Relaxed structures: P21/c As2Se3(010) on P63/mmc WSe2(0001)

2 cells of As2Se3(010) on 11 of WSe2(0001), with [100] along [5-4-10]; the film is strained by +2.4% and −3.0% in the plane and +0.4% along its normal. The learned potential PET-MAD placed the film on the substrate, for up to three pairs of terminations. DFT then relaxed up to 6 Å on each side of the interface, with the rest of the substrate held and the rest of the film rigid, and the same atoms of each slab alone.

The strained slab of P21/c As2Se3(010) alone (40 As and 60 Se atoms), relaxed in r2SCAN+rVV10:
100
Lattice="-1.6497 8.5719 0 -11.5476 -2.8573 0 0 0 38.4" pbc="T T F"
Se -5.237 1.959 7.583
Se -6.062 6.245 7.583
Se -11.72 0.378 7.801
Se -12.545 4.665 7.801
As -6.381 -1.211 8.418
As -7.206 3.075 8.418
As -9.58 -2.028 8.591
As -10.404 2.258 8.591
Se -2.249 0.6 8.665
Se -3.074 4.886 8.665
Se -8.424 1.308 9.609
Se -9.249 5.593 9.609
As -4.216 1.571 9.703
As -5.041 5.857 9.703
As -1.046 2.346 9.848
As -1.871 6.632 9.848
Se -5.51 -0.325 10.468
Se -6.335 3.961 10.468
Se -10.608 -1.625 10.705
Se -11.433 2.661 10.705
Se -2.426 0.007 12.57
Se -3.251 4.293 12.57
Se -7.563 -1.333 12.89
Se -8.388 2.953 12.89
As -1.3 3.144 13.448
As -2.125 7.43 13.448
As -9.669 1.061 13.676
Se -5.471 1.329 13.691
As -10.494 5.347 13.676
Se -6.296 5.615 13.691
Se -10.822 -2.254 14.686
As -3.486 0.366 14.696
Se -11.647 2.032 14.686
As -4.311 4.652 14.696
As -6.656 -0.433 14.925
As -7.481 3.853 14.925
Se -2.198 2.245 15.488
Se -3.023 6.531 15.488
Se -8.606 0.715 15.801
Se -9.431 5.001 15.801
Se -5.168 1.747 17.583
Se -5.992 6.033 17.583
Se -11.585 0.224 17.901
Se -12.41 4.51 17.901
As -6.3 -1.395 18.457
As -7.125 2.891 18.457
As -9.483 -2.17 18.685
Se -2.128 0.425 18.697
As -10.308 2.116 18.685
Se -2.953 4.711 18.697
Se -8.325 1.143 19.692
As -4.11 1.395 19.71
Se -9.15 5.429 19.692
As -4.935 5.681 19.71
As -0.944 2.18 19.936
As -1.768 6.466 19.936
Se -5.399 -0.486 20.495
Se -6.224 3.8 20.495
Se -10.536 -1.82 20.815
Se -11.361 2.466 20.815
Se -2.426 0.007 22.593
Se -3.251 4.293 22.593
Se -7.563 -1.333 22.912
Se -8.388 2.953 22.912
As -1.3 3.144 23.471
As -2.125 7.43 23.471
As -9.669 1.061 23.698
Se -5.471 1.329 23.714
As -10.494 5.347 23.698
Se -6.296 5.615 23.714
Se -10.822 -2.254 24.709
As -3.486 0.366 24.718
Se -11.647 2.032 24.709
As -4.311 4.652 24.718
As -6.656 -0.433 24.947
As -7.481 3.853 24.947
Se -2.198 2.245 25.51
Se -3.023 6.531 25.51
Se -8.606 0.715 25.824
Se -9.431 5.001 25.824
Se -5.261 1.921 27.706
Se -6.086 6.207 27.706
Se -11.692 0.382 27.915
Se -12.517 4.668 27.915
As -6.403 -1.223 28.579
As -7.228 3.063 28.579
As -9.584 -2.003 28.707
As -10.409 2.283 28.707
Se -2.252 0.576 28.824
Se -3.076 4.862 28.824
Se -8.436 1.298 29.737
Se -9.261 5.584 29.737
As -4.233 1.543 29.831
As -5.058 5.829 29.831
As -1.029 2.368 29.968
As -1.854 6.654 29.968
Se -5.508 -0.356 30.63
Se -6.333 3.93 30.63
Se -10.621 -1.639 30.823
Se -11.446 2.647 30.823
